Relaxed structures: R-3m Ti5Al2C3(0001) on I4/mmm Ba2HfS4(001)

15 cells of Ti5Al2C3(0001) on 5 of Ba2HfS4(001), with [5-720] along [2-10]; the film is strained by +1.7% and −2.1% in the plane and +0.2% along its normal. The learned potential PET-MAD placed the film on the substrate, for up to three pairs of terminations. DFT then relaxed up to 6 Å on each side of the interface, with the rest of the substrate held and the rest of the film rigid, and the same atoms of each slab alone.

The interface (30 Al, 30 Ba, 45 C, 15 Hf, 60 S and 75 Ti atoms), relaxed in r2SCAN+rVV10:
255
Lattice="4.9221 9.8442 0 -9.8442 4.9221 0 0 0 50.4" pbc="T T F"
S -4.925 4.919 6.535
S -0.003 4.919 6.535
S -4.925 9.841 6.535
S -0.003 9.841 6.535
S 4.919 9.841 6.535
Ba -2.458 2.459 6.953
Ba -7.38 7.381 6.953
Ba -2.458 7.381 6.953
Ba 2.464 7.381 6.953
Ba -2.458 12.303 6.953
S -4.918 2.459 9.094
S 0.004 2.459 9.094
S -7.382 4.919 9.094
Hf -4.921 4.92 9.054
S -2.46 4.919 9.094
Hf 0.001 4.92 9.054
S -4.918 7.381 9.094
S 0.004 7.381 9.094
S -7.382 9.841 9.094
Hf -4.921 9.842 9.054
S -2.46 9.841 9.094
Hf 0.001 9.842 9.054
S 2.462 9.841 9.094
S -4.918 12.303 9.094
Hf -4.921 14.764 9.054
Ba -2.461 2.461 11.328
Ba -7.383 7.383 11.328
Ba -2.461 7.383 11.328
Ba 2.461 7.383 11.328
Ba -2.461 12.305 11.328
S 0 0 11.647
S -4.922 4.922 11.647
S 0 4.922 11.647
S -4.922 9.844 11.647
S 0 9.844 11.647
S -2.461 2.461 14.402
S -7.383 7.383 14.402
S -2.461 7.383 14.402
S 2.461 7.383 14.402
S -2.461 12.305 14.402
Ba 0 0 14.721
Ba -4.922 4.922 14.721
Ba 0 4.922 14.721
Ba -4.922 9.844 14.721
Ba 0 9.844 14.721
S -4.922 2.461 16.959
Hf -2.461 2.461 16.959
S 0 2.461 16.959
S -7.383 4.922 16.959
S -2.461 4.922 16.959
S 2.461 4.922 16.959
Hf -7.383 7.383 16.959
S -4.922 7.383 16.959
Hf -2.461 7.383 16.959
S 0 7.383 16.959
Hf 2.461 7.383 16.959
S -2.461 9.844 16.959
S 2.461 9.844 16.959
S -4.922 12.305 16.959
Hf -2.461 12.305 16.959
Ba 0 0 19.197
Ba -4.922 4.922 19.197
Ba 0 4.922 19.197
Ba -4.922 9.844 19.197
Ba 0 9.844 19.197
S -2.461 2.461 19.515
S -7.383 7.383 19.515
S -2.461 7.383 19.515
S 2.461 7.383 19.515
S -2.461 12.305 19.515
S 0 0 22.271
S -4.922 4.922 22.271
S 0 4.922 22.271
S -4.922 9.844 22.271
S 0 9.844 22.271
Ba -2.461 2.461 22.59
Ba -7.383 7.383 22.59
Ba -2.461 7.383 22.59
Ba 2.461 7.383 22.59
Ba -2.461 12.305 22.59
Hf -4.935 4.917 24.654
Hf 0.006 4.937 24.663
Hf -4.909 9.839 24.661
Hf 0.014 9.833 24.673
Hf 4.906 9.85 24.658
S 0.043 7.379 24.808
S -2.454 9.825 24.834
S 2.469 9.853 24.839
S -0.028 12.303 24.814
S -2.467 4.949 24.92
S -0.014 2.471 24.97
S -7.395 4.905 24.998
S -4.925 7.379 24.999
S -7.372 9.844 25.018
S -4.927 12.303 25.036
Ba -2.607 2.486 26.832
Ba -7.407 7.36 26.936
Ba -2.309 7.412 26.86
Ba -2.381 12.171 26.913
Ba 2.381 7.494 26.96
S 0.214 9.66 27.99
S -0.785 0.53 28.224
S -4.959 4.237 28.216
S -0.088 5.611 28.17
S -4.08 9.594 28.247
Ti -1.754 5.303 30.042
Ti 0.218 7.601 30.012
Ti 2.176 9.854 30.009
Ti -0.784 2.317 30.066
Ti -3.746 3.064 30.104
Ti -6.689 3.66 30.096
Ti 1.208 4.636 30.059
Ti -4.736 5.948 30.057
Ti -2.82 8.27 30.11
Ti -5.723 8.921 30.065
Ti -0.77 10.534 30.075
Ti -3.728 11.211 30.101
Ti -4.696 14.141 30.081
Ti -7.674 6.644 30.161
Ti 3.165 6.931 30.154
C -2.429 1.774 31.095
C -0.462 4.108 31.115
C -3.427 4.761 31.137
C -6.37 5.409 31.147
C 1.5 6.391 31.133
C -1.438 7.043 31.092
C -4.414 7.72 31.145
C 3.478 8.689 31.138
C 0.517 9.347 31.138
C -2.432 9.997 31.143
C -0.455 12.301 31.133
C 0.512 1.134 31.159
C -7.357 8.352 31.182
C -5.385 10.655 31.159
C -3.403 12.95 31.177
Ti -1.13 0.591 32.433
Ti -2.099 3.546 32.442
Ti -0.14 5.848 32.425
Ti -3.083 6.498 32.443
Ti 1.826 8.146 32.441
Ti -1.113 8.789 32.435
Ti 0.858 11.085 32.434
Ti 0.843 2.901 32.455
Ti -5.055 4.209 32.452
Ti -8.01 4.85 32.461
Ti -6.039 7.163 32.463
Ti -4.076 9.454 32.455
Ti -7.032 10.104 32.459
Ti -2.102 11.755 32.451
Ti -5.046 12.414 32.463
C -0.795 2.343 33.729
C -3.741 2.997 33.728
C -6.694 3.657 33.737
C 1.172 4.643 33.731
C -1.776 5.297 33.724
C -4.726 5.955 33.729
C -7.684 6.61 33.742
C 3.143 6.94 33.738
C 0.193 7.594 33.725
C -2.755 8.251 33.734
C -5.713 8.908 33.738
C 2.161 9.889 33.728
C -0.788 10.546 33.727
C -3.742 11.203 33.737
C -4.731 14.16 33.736
Ti 0.514 1.138 34.812
Ti -2.439 1.794 34.812
Ti -0.471 4.091 34.812
Ti -3.424 4.747 34.812
Ti -6.377 5.404 34.812
Ti 1.498 6.388 34.812
Ti -1.455 7.044 34.812
Ti -4.408 7.701 34.812
Ti -7.362 8.357 34.812
Ti 3.467 8.685 34.812
Ti 0.514 9.341 34.812
Ti -2.439 9.998 34.812
Ti -5.393 10.654 34.812
Ti -0.471 12.295 34.812
Ti -3.424 12.951 34.812
Al -1.132 0.59 37.101
Al 0.837 2.886 37.101
Al -2.117 3.543 37.101
Al -5.07 4.199 37.101
Al -8.023 4.855 37.101
Al -0.148 5.84 37.101
Al -3.101 6.496 37.101
Al -6.054 7.152 37.101
Al 1.821 8.137 37.101
Al -1.132 8.793 37.101
Al -4.085 9.449 37.101
Al -7.039 10.106 37.101
Al 0.837 11.09 37.101
Al -2.117 11.746 37.101
Al -5.07 12.403 37.101
Ti 0.519 1.14 39.352
Ti -2.434 1.796 39.352
Ti -0.466 4.093 39.352
Ti -3.419 4.749 39.352
Ti -6.372 5.405 39.352
Ti 1.503 6.39 39.352
Ti -1.45 7.046 39.352
Ti -4.403 7.702 39.352
Ti -7.356 8.359 39.352
Ti 3.472 8.687 39.352
Ti 0.519 9.343 39.352
Ti -2.434 9.999 39.352
Ti -5.388 10.656 39.352
Ti -0.466 12.296 39.352
Ti -3.419 12.953 39.352
C -0.789 2.344 40.497
C -3.742 3.001 40.497
C -6.696 3.657 40.497
C 1.18 4.641 40.497
C -1.774 5.298 40.497
C -4.727 5.954 40.497
C -7.68 6.61 40.497
C 3.149 6.938 40.497
C 0.195 7.595 40.497
C -2.758 8.251 40.497
C -5.711 8.907 40.497
C 2.164 9.892 40.497
C -0.789 10.548 40.497
C -3.742 11.204 40.497
C -4.727 14.158 40.497
Ti -1.112 0.596 41.658
Ti 0.857 2.893 41.658
Ti -2.096 3.549 41.658
Ti -5.049 4.205 41.658
Ti -8.003 4.862 41.658
Ti -0.127 5.846 41.658
Ti -3.081 6.503 41.658
Ti -6.034 7.159 41.658
Ti 1.842 8.143 41.658
Ti -1.112 8.8 41.658
Ti -4.065 9.456 41.658
Ti -7.018 10.112 41.658
Ti 0.857 11.097 41.658
Ti -2.096 11.753 41.658
Ti -5.049 12.409 41.658
Al 0.552 1.151 43.891
Al -2.401 1.807 43.891
Al -0.432 4.104 43.891
Al -3.386 4.76 43.891
Al -6.339 5.416 43.891
Al 1.536 6.401 43.891
Al -1.417 7.057 43.891
Al -4.37 7.713 43.891
Al -7.323 8.37 43.891
Al 3.505 8.698 43.891
Al 0.552 9.354 43.891
Al -2.401 10.01 43.891
Al -5.355 10.667 43.891
Al -0.433 12.307 43.891
Al -3.386 12.964 43.891

The strained slab of R-3m Ti5Al2C3(0001) alone (30 Al, 45 C and 75 Ti atoms), relaxed in r2SCAN+rVV10:
150
Lattice="4.9221 9.8442 0 -9.8442 4.9221 0 0 0 26.88" pbc="T T F"
Ti -0.775 2.345 6.548
Ti -3.728 3.002 6.548
Ti -6.681 3.658 6.548
Ti 1.194 4.642 6.548
Ti -1.759 5.299 6.548
Ti -4.712 5.955 6.548
Ti -7.666 6.611 6.548
Ti 3.163 6.939 6.548
Ti 0.21 7.596 6.548
Ti -2.743 8.252 6.548
Ti -5.697 8.908 6.548
Ti 2.179 9.893 6.548
Ti -0.775 10.549 6.548
Ti -3.728 11.205 6.548
Ti -4.712 14.159 6.548
C 0.524 1.138 7.583
C -2.429 1.794 7.583
C -0.46 4.091 7.583
C -3.413 4.747 7.583
C -6.367 5.404 7.583
C 1.509 6.388 7.583
C -1.444 7.044 7.583
C -4.398 7.701 7.583
C -7.351 8.357 7.583
C 3.478 8.685 7.583
C 0.525 9.341 7.583
C -2.429 9.997 7.583
C -5.382 10.654 7.583
C -0.46 12.295 7.583
C -3.413 12.951 7.583
Ti -1.116 0.591 8.911
Ti 0.853 2.888 8.911
Ti -2.1 3.544 8.911
Ti -5.053 4.2 8.911
Ti -8.007 4.857 8.911
Ti -0.131 5.841 8.911
Ti -3.085 6.498 8.911
Ti -6.038 7.154 8.911
Ti 1.838 8.138 8.911
Ti -1.116 8.794 8.911
Ti -4.069 9.451 8.911
Ti -7.022 10.107 8.911
Ti 0.853 11.091 8.911
Ti -2.1 11.748 8.911
Ti -5.054 12.404 8.911
C -0.788 2.341 10.19
C -3.742 2.997 10.19
C -6.695 3.653 10.19
C 1.18 4.638 10.19
C -1.773 5.294 10.19
C -4.726 5.95 10.19
C -7.679 6.607 10.19
C 3.149 6.935 10.19
C 0.196 7.591 10.19
C -2.757 8.247 10.19
C -5.711 8.903 10.19
C 2.165 9.888 10.19
C -0.788 10.544 10.19
C -3.742 11.201 10.19
C -4.726 14.154 10.19
Ti 0.515 1.135 11.268
Ti -2.438 1.791 11.268
Ti -0.469 4.088 11.268
Ti -3.422 4.744 11.268
Ti -6.375 5.401 11.268
Ti 1.5 6.385 11.268
Ti -1.453 7.041 11.268
Ti -4.407 7.698 11.268
Ti -7.36 8.354 11.268
Ti 3.469 8.682 11.268
Ti 0.515 9.338 11.268
Ti -2.438 9.995 11.268
Ti -5.391 10.651 11.268
Ti -0.469 12.292 11.268
Ti -3.422 12.948 11.268
Al -1.131 0.586 13.556
Al 0.838 2.883 13.556
Al -2.115 3.54 13.556
Al -5.068 4.196 13.556
Al -8.021 4.852 13.556
Al -0.146 5.837 13.556
Al -3.099 6.493 13.556
Al -6.053 7.149 13.556
Al 1.823 8.134 13.556
Al -1.131 8.79 13.556
Al -4.084 9.446 13.556
Al -7.037 10.102 13.556
Al 0.838 11.087 13.556
Al -2.115 11.743 13.556
Al -5.068 12.399 13.556
Ti 0.521 1.136 15.808
Ti -2.433 1.793 15.808
Ti -0.464 4.09 15.808
Ti -3.417 4.746 15.808
Ti -6.37 5.402 15.808
Ti 1.505 6.387 15.808
Ti -1.448 7.043 15.808
Ti -4.402 7.699 15.808
Ti -7.355 8.355 15.808
Ti 3.474 8.684 15.808
Ti 0.521 9.34 15.808
Ti -2.433 9.996 15.808
Ti -5.386 10.652 15.808
Ti -0.464 12.293 15.808
Ti -3.417 12.949 15.808
C -0.787 2.341 16.953
C -3.741 2.998 16.953
C -6.694 3.654 16.953
C 1.181 4.638 16.953
C -1.772 5.295 16.953
C -4.725 5.951 16.953
C -7.678 6.607 16.953
C 3.15 6.935 16.953
C 0.197 7.591 16.953
C -2.756 8.248 16.953
C -5.709 8.904 16.953
C 2.166 9.889 16.953
C -0.787 10.545 16.953
C -3.741 11.201 16.953
C -4.725 14.154 16.953
Ti -1.11 0.593 18.114
Ti 0.859 2.89 18.114
Ti -2.094 3.546 18.114
Ti -5.048 4.202 18.114
Ti -8.001 4.859 18.114
Ti -0.126 5.843 18.114
Ti -3.079 6.499 18.114
Ti -6.032 7.156 18.114
Ti 1.843 8.14 18.114
Ti -1.11 8.796 18.114
Ti -4.063 9.453 18.114
Ti -7.016 10.109 18.114
Ti 0.859 11.093 18.114
Ti -2.094 11.75 18.114
Ti -5.048 12.406 18.114
Al 0.554 1.147 20.346
Al -2.4 1.804 20.346
Al -0.431 4.101 20.346
Al -3.384 4.757 20.346
Al -6.337 5.413 20.346
Al 1.538 6.398 20.346
Al -1.415 7.054 20.346
Al -4.368 7.71 20.346
Al -7.322 8.367 20.346
Al 3.507 8.695 20.346
Al 0.554 9.351 20.346
Al -2.4 10.007 20.346
Al -5.353 10.664 20.346
Al -0.431 12.304 20.346
Al -3.384 12.96 20.346

The interface (30 Al, 30 Ba, 45 C, 15 Hf, 60 S and 75 Ti atoms), relaxed in r2SCAN+rVV10:
255
Lattice="4.9221 9.8442 0 -9.8442 4.9221 0 0 0 50.4" pbc="T T F"
S -4.925 4.919 6.581
S -0.003 4.919 6.581
S -4.925 9.841 6.581
S -0.003 9.841 6.581
S 4.919 9.841 6.581
Ba -2.458 2.459 7
Ba -7.38 7.381 7
Ba -2.458 7.381 7
Ba 2.464 7.381 7
Ba -2.458 12.303 7
S -4.918 2.459 9.141
S 0.004 2.459 9.141
S -7.382 4.919 9.14
Hf -4.921 4.92 9.1
S -2.46 4.919 9.14
Hf 0.001 4.92 9.1
S -4.918 7.381 9.141
S 0.004 7.381 9.141
S -7.382 9.841 9.14
Hf -4.921 9.842 9.1
S -2.46 9.841 9.14
Hf 0.001 9.842 9.1
S 2.462 9.841 9.14
S -4.918 12.303 9.141
Hf -4.921 14.764 9.1
Ba -2.461 2.461 11.375
Ba -7.383 7.383 11.375
Ba -2.461 7.383 11.375
Ba 2.461 7.383 11.375
Ba -2.461 12.305 11.375
S 0 0 11.693
S -4.922 4.922 11.693
S 0 4.922 11.693
S -4.922 9.844 11.693
S 0 9.844 11.693
S -2.461 2.461 14.449
S -7.383 7.383 14.449
S -2.461 7.383 14.449
S 2.461 7.383 14.449
S -2.461 12.305 14.449
Ba 0 0 14.768
Ba -4.922 4.922 14.768
Ba 0 4.922 14.768
Ba -4.922 9.844 14.768
Ba 0 9.844 14.768
S -4.922 2.461 17.006
Hf -2.461 2.461 17.006
S 0 2.461 17.006
S -7.383 4.922 17.006
S -2.461 4.922 17.006
S 2.461 4.922 17.006
Hf -7.383 7.383 17.006
S -4.922 7.383 17.006
Hf -2.461 7.383 17.006
S 0 7.383 17.006
Hf 2.461 7.383 17.006
S -2.461 9.844 17.006
S 2.461 9.844 17.006
S -4.922 12.305 17.006
Hf -2.461 12.305 17.006
Ba 0 0 19.243
Ba -4.922 4.922 19.243
Ba 0 4.922 19.243
Ba -4.922 9.844 19.243
Ba 0 9.844 19.243
S -2.461 2.461 19.562
S -7.383 7.383 19.562
S -2.461 7.383 19.562
S 2.461 7.383 19.562
S -2.461 12.305 19.562
S 0 0 22.318
S -4.922 4.922 22.318
S 0 4.922 22.318
S -4.922 9.844 22.318
S 0 9.844 22.318
Ba -2.461 2.461 22.636
Ba -7.383 7.383 22.636
Ba -2.461 7.383 22.636
Ba 2.461 7.383 22.636
Ba -2.461 12.305 22.636
S 0.025 7.381 24.73
Hf -4.919 9.844 24.657
S -2.436 4.914 24.829
Hf 0.026 4.935 24.826
Hf -0.012 9.827 24.831
S 2.448 9.847 24.831
Hf 4.904 9.845 24.819
S -0.003 12.287 24.827
S 0.003 2.47 24.855
S -7.383 4.91 24.859
Hf -4.901 4.908 24.85
S -7.328 9.828 25.029
S -2.509 9.833 24.98
S -4.912 12.277 24.988
S -4.925 7.415 25.085
Ba -2.47 2.45 26.856
Ba -7.513 7.241 26.933
Ba -2.296 7.281 26.871
Ba 2.39 7.476 26.913
Ba -2.358 12.361 26.919
S -0.089 0.092 27.501
S -4.84 4.726 27.481
S 0.044 5.134 27.496
S -0.046 9.676 27.474
S -4.812 10.642 28.53
Al -0.494 0.563 29.892
Al -4.452 4.245 29.871
Al 0.4 5.75 29.877
Al -0.494 8.901 29.879
Al -1.546 3.462 30.133
Al -7.393 4.969 30.137
Al -5.537 7.14 30.147
Al -3.364 9.371 30.054
Al -6.58 10.012 30.082
Al 1.483 11.159 30.13
Al -4.507 12.483 30.095
Al 1.41 2.84 30.174
Al -2.524 6.635 30.156
Al 2.367 8.21 30.192
Al -1.471 11.801 30.179
Ti -0.819 7.08 32.248
Ti -1.81 1.8 32.323
Ti -4.762 2.488 32.288
Ti 0.145 4.115 32.27
Ti -2.812 4.774 32.256
Ti -5.755 5.415 32.292
Ti -8.719 6.073 32.313
Ti 2.114 6.402 32.276
Ti -3.815 7.734 32.323
Ti -6.741 8.373 32.34
Ti 4.086 8.707 32.269
Ti 1.111 9.385 32.277
Ti -1.827 10.024 32.263
Ti -4.782 10.661 32.335
Ti -2.812 12.972 32.299
C -1.165 5.329 33.418
C 0.808 7.618 33.435
C -2.138 8.269 33.443
C -0.184 10.582 33.448
C -0.176 2.368 33.466
C -3.121 3.024 33.457
C -6.084 3.674 33.46
C 1.783 4.662 33.458
C -4.111 5.973 33.456
C -7.071 6.619 33.477
C -5.103 8.929 33.495
C 2.769 9.903 33.454
C -3.13 11.222 33.46
C -6.093 11.882 33.452
C -4.118 14.173 33.463
Ti -0.502 0.61 34.601
Ti -1.481 3.584 34.589
Ti -4.428 4.228 34.594
Ti -7.392 4.877 34.606
Ti 0.479 5.872 34.578
Ti -2.458 6.524 34.58
Ti -5.42 7.169 34.612
Ti -8.381 7.839 34.605
Ti 2.447 8.163 34.587
Ti -0.498 8.822 34.581
Ti -3.439 9.476 34.603
Ti -6.419 10.139 34.608
Ti 1.467 11.119 34.597
Ti -1.482 11.773 34.596
Ti -4.444 12.429 34.597
Al -1.787 1.829 36.868
Al -4.74 2.485 36.868
Al 0.182 4.126 36.868
Al -2.772 4.782 36.868
Al -5.725 5.439 36.868
Al -8.678 6.095 36.868
Al 2.151 6.423 36.868
Al -0.803 7.079 36.868
Al -3.756 7.736 36.868
Al -6.709 8.392 36.868
Al 4.119 8.72 36.868
Al 1.166 9.376 36.868
Al -1.787 10.033 36.868
Al -4.74 10.689 36.868
Al -2.772 12.986 36.868
Ti -0.481 0.624 39.157
Ti -1.465 3.577 39.157
Ti -4.418 4.233 39.157
Ti -7.372 4.89 39.157
Ti 0.504 5.874 39.157
Ti -2.45 6.53 39.157
Ti -5.403 7.186 39.157
Ti -8.356 7.843 39.157
Ti 2.473 8.171 39.157
Ti -0.481 8.827 39.157
Ti -3.434 9.483 39.157
Ti -6.387 10.14 39.157
Ti 1.488 11.124 39.157
Ti -1.465 11.78 39.157
Ti -4.418 12.437 39.157
C -0.159 2.372 40.234
C -3.113 3.028 40.234
C -6.066 3.684 40.234
C 1.809 4.668 40.234
C -1.144 5.325 40.234
C -4.097 5.981 40.234
C -7.05 6.637 40.234
C 0.825 7.622 40.234
C -2.128 8.278 40.234
C -5.082 8.934 40.234
C 2.794 9.919 40.234
C -0.159 10.575 40.234
C -3.113 11.231 40.234
C -6.066 11.888 40.234
C -4.097 14.185 40.234
Ti -1.806 1.825 41.517
Ti -4.759 2.481 41.517
Ti 0.163 4.122 41.517
Ti -2.79 4.778 41.517
Ti -5.744 5.434 41.517
Ti -8.697 6.091 41.517
Ti 2.132 6.419 41.517
Ti -0.822 7.075 41.517
Ti -3.775 7.731 41.517
Ti -6.728 8.388 41.517
Ti 4.101 8.716 41.517
Ti 1.147 9.372 41.517
Ti -1.806 10.028 41.517
Ti -4.759 10.685 41.517
Ti -2.79 12.982 41.517
C -0.496 0.618 42.836
C -1.48 3.571 42.836
C -4.434 4.228 42.836
C -7.387 4.884 42.836
C 0.488 5.868 42.836
C -2.465 6.524 42.836
C -5.418 7.181 42.836
C -8.371 7.837 42.836
C 2.457 8.165 42.836
C -0.496 8.822 42.836
C -3.449 9.478 42.836
C -6.402 10.134 42.836
C 1.473 11.118 42.836
C -1.48 11.775 42.836
C -4.434 12.431 42.836
Ti -0.179 2.366 43.888
Ti -3.132 3.022 43.888
Ti -6.085 3.678 43.888
Ti 1.79 4.663 43.888
Ti -1.163 5.319 43.888
Ti -4.117 5.975 43.888
Ti -7.07 6.631 43.888
Ti 0.806 7.616 43.888
Ti -2.148 8.272 43.888
Ti -5.101 8.928 43.888
Ti 2.774 9.913 43.888
Ti -0.179 10.569 43.888
Ti -3.132 11.225 43.888
Ti -6.085 11.882 43.888
Ti -4.117 14.179 43.888

The strained slab of R-3m Ti5Al2C3(0001) alone (30 Al, 45 C and 75 Ti atoms), relaxed in r2SCAN+rVV10:
150
Lattice="4.9221 9.8442 0 -9.8442 4.9221 0 0 0 26.88" pbc="T T F"
Al -0.535 0.603 6.525
Al 1.435 2.899 6.525
Al -1.519 3.556 6.525
Al -4.472 4.212 6.525
Al -7.425 4.869 6.525
Al 0.45 5.853 6.525
Al -2.503 6.509 6.525
Al -5.457 7.165 6.525
Al 2.419 8.15 6.525
Al -0.535 8.806 6.525
Al -3.488 9.463 6.525
Al -6.441 10.119 6.525
Al 1.434 11.103 6.525
Al -1.519 11.759 6.525
Al -4.472 12.416 6.525
Ti -1.833 1.811 8.756
Ti -4.786 2.467 8.756
Ti 0.136 4.108 8.756
Ti -2.817 4.764 8.756
Ti -5.77 5.421 8.756
Ti -8.724 6.077 8.756
Ti 2.105 6.405 8.756
Ti -0.848 7.061 8.756
Ti -3.801 7.718 8.755
Ti -6.755 8.374 8.755
Ti 4.074 8.702 8.755
Ti 1.121 9.358 8.756
Ti -1.833 10.015 8.755
Ti -4.786 10.671 8.756
Ti -2.817 12.968 8.756
C -0.188 2.36 9.917
C -3.141 3.016 9.917
C -6.094 3.672 9.917
C 1.781 4.657 9.917
C -1.172 5.313 9.917
C -4.125 5.969 9.917
C -7.078 6.625 9.917
C 0.797 7.61 9.917
C -2.156 8.266 9.917
C -5.109 8.922 9.917
C 2.766 9.907 9.917
C -0.187 10.563 9.917
C -3.141 11.219 9.917
C -6.094 11.876 9.917
C -4.125 14.173 9.917
Ti -0.509 0.612 11.055
Ti -1.493 3.565 11.055
Ti -4.447 4.221 11.054
Ti -7.4 4.878 11.055
Ti 0.475 5.862 11.055
Ti -2.478 6.518 11.054
Ti -5.431 7.175 11.054
Ti -8.384 7.831 11.055
Ti 2.444 8.159 11.054
Ti -0.509 8.815 11.054
Ti -3.462 9.472 11.054
Ti -6.415 10.128 11.054
Ti 1.46 11.112 11.054
Ti -1.493 11.768 11.054
Ti -4.447 12.425 11.054
Al -1.805 1.822 13.326
Al -4.759 2.478 13.326
Al 0.163 4.119 13.326
Al -2.79 4.775 13.326
Al -5.743 5.431 13.326
Al -8.696 6.088 13.326
Al 2.132 6.416 13.326
Al -0.821 7.072 13.326
Al -3.774 7.729 13.326
Al -6.727 8.385 13.326
Al 4.101 8.713 13.326
Al 1.148 9.369 13.326
Al -1.805 10.025 13.326
Al -4.759 10.682 13.326
Al -2.79 12.979 13.326
Ti -0.499 0.617 15.615
Ti -1.483 3.57 15.615
Ti -4.436 4.226 15.615
Ti -7.39 4.882 15.615
Ti 0.486 5.867 15.615
Ti -2.468 6.523 15.615
Ti -5.421 7.179 15.615
Ti -8.374 7.836 15.615
Ti 2.455 8.164 15.615
Ti -0.499 8.82 15.615
Ti -3.452 9.476 15.615
Ti -6.405 10.133 15.615
Ti 1.47 11.117 15.615
Ti -1.483 11.773 15.615
Ti -4.437 12.43 15.615
C -0.178 2.364 16.692
C -3.131 3.021 16.692
C -6.084 3.677 16.692
C 1.791 4.661 16.692
C -1.162 5.318 16.692
C -4.115 5.974 16.692
C -7.069 6.63 16.692
C 0.807 7.615 16.692
C -2.146 8.271 16.692
C -5.1 8.927 16.692
C 2.776 9.912 16.692
C -0.178 10.568 16.692
C -3.131 11.224 16.692
C -6.084 11.88 16.692
C -4.115 14.177 16.692
Ti -1.824 1.818 17.975
Ti -4.777 2.474 17.975
Ti 0.145 4.115 17.975
Ti -2.808 4.771 17.975
Ti -5.762 5.427 17.975
Ti -8.715 6.083 17.975
Ti 2.114 6.412 17.975
Ti -0.84 7.068 17.975
Ti -3.793 7.724 17.975
Ti -6.746 8.381 17.975
Ti 4.082 8.709 17.975
Ti 1.129 9.365 17.975
Ti -1.824 10.021 17.975
Ti -4.777 10.678 17.975
Ti -2.808 12.975 17.975
C -0.514 0.611 19.294
C 1.455 2.908 19.294
C -1.498 3.564 19.294
C -4.452 4.221 19.294
C -7.405 4.877 19.294
C 0.47 5.861 19.294
C -2.483 6.517 19.294
C -5.436 7.174 19.294
C 2.439 8.158 19.294
C -0.514 8.814 19.294
C -3.467 9.471 19.294
C -6.421 10.127 19.294
C 1.455 11.111 19.294
C -1.499 11.768 19.294
C -4.452 12.424 19.294
Ti -0.197 2.359 20.346
Ti -3.15 3.015 20.346
Ti -6.104 3.671 20.346
Ti 1.772 4.655 20.346
Ti -1.181 5.312 20.346
Ti -4.135 5.968 20.346
Ti -7.088 6.624 20.346
Ti 0.787 7.609 20.346
Ti -2.166 8.265 20.346
Ti -5.119 8.921 20.346
Ti 2.756 9.906 20.346
Ti -0.197 10.562 20.346
Ti -3.15 11.218 20.346
Ti -6.104 11.875 20.346
Ti -4.135 14.172 20.346
